Relaxed surfaces of MgSc6S8 (P-1)

Miller indices refer to the conventional cell with roughly a = 6.4 Å, b = 6.4 Å, c = 7.3 Å, alpha = 90.0°, beta = 73.2°, gamma = 80.4°. A slab's termination, or an adsorbate's site, needn't be the most stable one. Unless it was free, the lattice is the bulk crystal's, which may come from another functional.

A (1-20) slab (4 Mg, 32 S and 24 Sc atoms), relaxed in r2SCAN:
60
Lattice="7.3461 0 0 -3.6458 14.7197 0 0 0 22.7319" pbc="T T F"
S 3.674 14.709 7.123
S 0.001 11.082 7.331
S 3.71 11.053 7.34
S 0.073 3.599 7.436
S 3.582 3.561 7.398
S 0.097 7.454 7.384
S 3.608 7.456 7.375
S 0.04 14.709 7.411
Mg 1.857 5.517 7.504
Sc -1.812 9.188 7.605
Sc 1.789 1.767 7.692
Sc 5.54 1.884 7.653
Sc 1.847 9.283 7.652
Sc -1.86 12.889 7.677
Sc 1.902 12.876 7.674
Mg 3.681 -0.001 10.022
S 1.842 5.524 10.038
S 5.525 5.512 10.019
Sc -0.035 7.336 10.015
Sc 3.739 7.339 9.983
Sc -0.007 11.032 10.036
Sc 3.717 11.071 10.04
S 1.871 1.835 10.148
S 5.496 1.826 10.111
Sc -0.023 3.701 10.09
Sc 3.707 3.732 10.058
S -1.827 9.202 10.09
S 1.861 9.204 10.138
S -1.801 12.917 10.119
S 1.838 12.9 10.117
Sc 5.551 5.485 12.642
S 0.032 7.36 12.621
S 3.657 7.352 12.584
S 0.044 11.007 12.615
S 3.683 10.99 12.613
S -3.637 14.704 12.642
S 0.021 14.702 12.594
Sc 1.788 1.848 12.749
Sc 5.563 1.85 12.717
S 0.003 3.674 12.713
S 3.686 3.662 12.694
Sc 1.821 5.454 12.674
Mg 1.847 9.188 12.71
Sc -1.835 12.836 12.692
Sc 1.889 12.874 12.696
Sc 3.739 7.419 15.04
Sc 7.34 -0.001 15.127
Sc -0.012 7.303 15.079
Sc -0.02 11.03 15.058
Sc 3.742 11.018 15.055
Sc 0.035 14.623 15.079
Mg 3.671 3.67 15.228
S 5.431 1.733 15.348
S 1.946 5.625 15.334
S 5.455 5.588 15.296
S 1.842 9.197 15.321
S 1.92 1.731 15.357
S 1.881 12.824 15.401
S -1.828 12.853 15.392
S -1.792 9.197 15.609

A (11-2) slab (4 Mg, 32 S and 24 Sc atoms), relaxed in r2SCAN:
60
Lattice="8.2312 0 0 -1.6787 13.1271 0 0 0 22.8089" pbc="T T F"
S 4.116 4.088 7.126
S 2.564 0.849 7.438
S 7.397 2.529 7.446
S 0.813 5.728 7.406
S 5.726 7.385 7.401
S 2.453 8.979 7.42
S -0.826 10.567 7.444
S 4.003 12.29 7.431
Mg 3.31 6.425 7.648
Sc 4.989 1.661 7.708
Sc 1.645 3.233 7.691
Sc 6.54 4.911 7.706
Sc -0.01 8.172 7.696
Sc 4.905 9.888 7.696
Sc 1.587 11.516 7.682
Mg -0.866 10.68 10.018
Sc 2.444 0.868 10.051
Sc 7.419 2.461 10.093
S 1.662 3.299 10.131
S 6.549 4.917 10.137
Sc 0.811 5.719 10.122
S 3.265 6.564 10.094
Sc 5.726 7.364 10.117
Sc 2.455 9.022 10.144
S 1.586 11.489 10.144
Sc 4.12 12.29 10.067
S -1.663 13.101 10.117
S 4.943 1.618 10.182
S -0.036 8.215 10.155
S 4.938 9.845 10.159
S -0.887 10.694 12.626
Sc 8.168 0.022 12.742
S 2.47 0.824 12.665
S 7.349 2.467 12.65
Sc 1.601 3.29 12.665
S 4.092 4.097 12.654
Sc 6.561 4.948 12.692
S 0.791 5.749 12.715
Sc 3.246 6.594 12.687
S 5.738 7.395 12.672
S 2.395 9.013 12.678
Sc 4.869 9.851 12.716
S 4.041 12.338 12.692
Mg 4.922 1.632 12.791
Sc 1.612 11.444 12.758
Sc 2.469 0.797 15.127
Sc 7.382 2.425 15.113
Sc 4.066 4.14 15.112
Sc 5.748 7.402 15.103
Sc 2.411 9.08 15.118
Sc -0.933 10.651 15.101
Mg 0.746 5.887 15.161
S 0.053 0.023 15.378
S 4.882 1.745 15.365
S 1.603 3.334 15.389
S 6.561 4.927 15.408
S 3.243 6.584 15.403
S 4.89 9.784 15.363
S 1.493 11.463 15.37
S -0.059 8.225 15.683

A (11-1) slab (3 Mg, 24 S and 18 Sc atoms), relaxed in r2SCAN:
45
Lattice="8.2312 0 0 2.4567 9.3907 0 0 0 25.3575" pbc="T T F"
S 6.785 4.224 7.445
S 3.186 5.672 7.835
S 8.158 7.52 7.993
Sc 8.937 5.234 8.054
Sc 5.651 6.347 8.283
S 4.909 8.779 8.713
Sc 2.455 7.962 8.792
Mg 4.925 0.122 9.196
S 7.391 0.959 9.231
Sc 1.628 1.568 9.688
S 4.072 2.456 9.683
Sc 6.536 3.349 9.847
S 9.063 3.991 10.2
Sc 3.288 4.915 10.365
S 5.756 5.661 10.637
S 2.395 7.209 11.112
Sc 4.88 7.982 11.301
S 7.353 8.815 11.547
Sc 7.374 0.152 11.795
S 1.599 0.993 12.081
Sc 4.091 1.752 12.292
S 6.564 2.578 12.438
Mg 9.011 3.361 12.679
S 3.227 4.143 12.919
Sc 5.7 4.969 13.065
S 8.192 5.729 13.277
Sc 2.417 6.57 13.563
S 4.895 7.297 13.811
Sc 7.368 8.13 14.057
S 9.852 8.903 14.245
S 4.035 1.06 14.72
Sc 6.503 1.806 14.992
S 0.728 2.731 15.157
Sc 3.255 3.372 15.51
S 5.719 4.265 15.674
Sc 8.163 5.154 15.669
S 2.4 5.762 16.127
Mg 4.866 6.6 16.162
S 7.339 7.333 16.644
Sc 9.793 8.15 16.565
Sc 4.14 0.375 17.075
Sc 0.855 1.487 17.304
S 4.089 8.592 17.365
S 6.605 1.05 17.523
S 3.006 2.497 17.913
